Relaxed structures from a DFT study of these cases:
- an O vacancy with added N near the interface of amorphous HfO2 on amorphous In2O3
- an O vacancy near the interface of amorphous HfO2 on amorphous In2O3

They can include metastable forms and reference structures, such as a clean host or a free molecule. Learned potentials proposed many of the starting structures, and made any amorphous part.

A periodic cell (Hf40In52O158), relaxed in r2SCAN:
250
Lattice="11 0 0 0 11 0 0 0 26.2338" pbc="T T T"
Hf 7.715 8.073 0.172
Hf 5.641 5.372 0.269
O 9.506 7.104 0.255
O 5.812 9.427 0.292
O 10.988 4.534 0.382
In 1.82 5.642 0.442
O 3.928 6.329 0.482
O 0.975 0.785 0.64
In 9.789 0.222 0.653
O 7.666 0.904 0.768
O 2.69 3.639 0.994
O 2.732 9.598 1.153
In 4.264 8.205 1.299
In 5.674 0.305 1.414
In 0.718 2.878 1.429
O 3.728 1.233 1.613
O 6.521 7.064 1.553
O 8.63 9.344 1.609
In 10.719 8.268 1.841
O 9.839 1.995 1.94
O 1.494 7.133 1.996
In 7.849 2.847 2.051
O 5.582 4.529 2.074
In 2.064 0.111 2.462
O 6.047 1.967 2.685
In 4.16 3.034 2.694
O 0.921 4.664 2.906
O 0.179 10.087 3.048
O 8.153 4.667 3.168
O 1.294 1.908 3.325
O 4.29 7.425 3.329
In 7.483 9.234 3.287
O 5.586 10.156 3.263
In 6.295 6.002 3.422
In 10.096 5.328 3.591
In 2.347 6.385 3.709
O 9.986 7.43 3.678
In 10.221 1.469 3.983
O 8.187 1.987 4.122
O 3.467 4.504 4.131
O 7.093 7.619 4.421
O 2.644 10.547 4.524
In 6.289 0.933 4.627
In 1.557 3.565 4.645
O 4.285 2.006 4.672
In 4.225 9.028 4.789
O 10.373 3.446 4.901
O 7.889 10.423 4.935
In 0.754 9.551 5.013
O 2.232 8.01 5.168
In 8.104 3.721 5.333
O 6.295 5.079 5.393
O 1.262 5.58 5.508
In 8.868 7.561 5.559
O 10.693 0.455 5.718
O 9.164 5.542 5.666
In 4.734 3.714 5.831
O 5.064 10.686 6.142
In 3.175 0.86 6.161
O 6.638 2.45 6.242
O 1.811 2.559 6.444
O 10.323 8.856 6.443
O 4.566 7.932 6.621
In 8.968 10.538 6.676
In 10.748 4.854 6.852
In 2.585 6.726 6.899
O 7.553 7.917 7.144
O 4.098 5.213 7.204
In 5.947 6.36 7.196
O 4.176 2.348 7.5
In 0.304 1.619 7.58
O 9.777 3.147 7.662
O 1.861 10.927 7.658
In 5.665 9.402 7.855
In 6.011 1.466 7.976
O 1.48 5.023 8.109
O 7.38 10.817 8.071
O 10.089 0.113 8.415
O 1.546 7.709 8.401
O 9.812 6.019 8.463
In 2.929 3.654 8.556
O 7.179 5.183 8.615
In 0.417 9.409 8.567
O 4.684 10.972 9.035
In 8.187 7.261 9.063
O 5.931 7.726 9.087
O 1.495 2.188 9.397
In 9.002 4 9.428
In 0.611 6.201 9.574
O 9.637 8.801 9.642
In 2.687 0.4 9.66
O 6.468 2.336 9.782
In 8.612 10.878 10.008
O 4.021 4.372 10.112
In 6.046 4.4 10.222
O 1.394 9.97 10.43
O 10.685 4.578 10.543
O 9.391 1.911 10.623
O 6.689 10.046 10.841
In 5.527 0.817 10.989
In 0.394 2.736 11.193
O 3.608 7.435 11.202
O 7.946 7.362 11.169
In 5.704 8.028 11.159
O 7.916 4.315 11.284
O 3.554 1.19 11.425
O 0.614 7.077 11.442
O 5.795 5.915 11.713
In 9.779 8.24 11.764
In 2.047 8.602 11.863
O 1.947 4.261 12.01
In 3.721 5.452 11.97
O 9.085 10.258 12.004
In 8.332 2.608 12.426
O 6.802 1.19 12.549
In 7.704 5.915 12.735
O 0.938 1.491 12.856
In 0.241 5.403 12.854
O 10.263 3.587 13.021
In 2.964 2.481 13.072
O 4.613 3.723 13.081
O 5.875 8.701 13.174
In 7.256 10.262 13.233
O 9.563 6.774 13.348
O 0.244 9.02 13.285
In 10.435 10.94 13.399
O 3.154 9.11 13.508
O 9.213 1.514 14.057
O 3.996 6.141 14.139
O 7.287 3.577 14.165
O 1.553 3.871 14.558
O 6.735 6.126 14.558
O 0.842 6.478 14.625
O 3.511 1.238 14.703
Hf 0.107 2.591 14.721
Hf 4.588 8.177 14.718
O 8.838 9.376 14.675
Hf 5.462 4.409 14.757
In 2.284 10.498 14.762
Hf 10.538 8.03 15.111
O 6.843 0.356 15.18
O 0.459 0.482 15.198
Hf 2.458 5.617 15.512
Hf 7.905 2.227 15.604
O 9.685 3.591 15.722
O 6.283 8.51 15.838
O 1.261 8.896 15.775
O 4.033 9.884 15.813
O 3.689 3.981 15.866
Hf 4.904 0.68 16.204
O 5.901 2.669 16.223
O 9.257 6.544 16.246
O 3.336 7.292 16.314
Hf 7.182 6.864 16.456
Hf 8.022 10.081 16.497
O 9.053 0.85 16.625
O 5.739 5.418 16.683
O 0.891 2.256 16.853
O 10.084 9.466 16.94
Hf 10.963 0.485 17.299
Hf 9.38 4.743 17.305
Hf 2.659 3.122 17.403
O 1.767 5.033 17.351
O 8.033 3.21 17.504
Hf 2.283 8.546 17.517
O 6.216 10.816 17.57
O 3.608 1.182 17.694
O 7.886 8.377 17.74
O 1.615 10.518 17.934
Hf 6.245 4.023 17.969
O 0.579 7.411 18.051
O 7.67 5.597 18.247
O 4.057 9.196 18.395
O 4.371 3.577 18.474
O 10.588 4.445 18.799
Hf 9.87 8.543 18.823
O 8.432 10.373 18.788
O 10.493 1.361 19.143
Hf 6.472 9.549 19.07
O 5.921 7.634 19.214
Hf 1.192 5.843 19.293
Hf 3.124 10.821 19.415
O 2.078 3.35 19.497
O 3.08 6.338 19.455
O 2.212 8.916 19.796
O 8.93 7.193 19.918
O 6.132 4.355 20.094
Hf 0.155 2.984 20.211
O 10.457 9.829 20.226
Hf 7.084 6.318 20.265
Hf 4.021 7.854 20.301
Hf 8.99 0.5 20.402
Hf 4.102 3.428 20.443
O 4.876 10.059 20.44
O 4.004 1.444 20.48
O 7.181 1.665 20.605
O 0.358 7.303 20.56
O 7.266 10.126 21.009
O 0.336 4.853 21.162
O 1.91 10.897 21.244
O 9.499 2.445 21.314
O 8.471 5.03 21.254
O 5.396 6.763 21.441
Hf 1 9.032 21.529
Hf 5.688 0.594 21.625
Hf 7.418 3.411 21.774
Hf 9.87 6.493 21.814
O 3.162 4.502 21.876
O 1.03 2.407 22.029
O 7.796 7.473 22.046
O 2.866 7.978 22.031
O 5.331 2.744 22.167
O 9.313 0.083 22.37
O 10.033 8.478 22.586
Hf 8.086 9.467 22.841
O 4.196 0.027 22.859
Hf 2.338 0.985 22.957
Hf 1.302 4.391 23.013
O 6.408 4.788 23.051
O 0.702 6.436 23.137
Hf 10.148 1.755 23.315
Hf 6.331 6.814 23.321
O 6.769 0.289 23.51
O 8.146 2.757 23.519
Hf 4.422 4.296 23.524
O 6.138 8.838 23.613
O 1.213 9.054 23.727
O 2.938 2.76 23.841
O 9.317 6.244 23.908
O 4.479 6.338 23.906
Hf 2.613 7.276 23.926
O 0.703 0.602 23.976
O 10.703 3.637 23.975
O 2.461 5.172 24.49
Hf 10.482 7.86 24.604
Hf 4.988 10.259 24.563
O 8.583 8.962 24.766
O 3.062 0.355 24.982
O 3.54 8.828 24.955
O 9.277 1.121 25.056
Hf 7.36 1.772 25.108
In 9.386 4.738 25.333
O 6.869 6.521 25.325
O 5.002 3.79 25.422
O 5.442 1.07 25.6
O 1.275 7.4 25.565
Hf 1.742 9.969 25.58
In 3.518 2.205 25.883
O 7.761 3.65 26.207
O 10.825 9.46 26.22
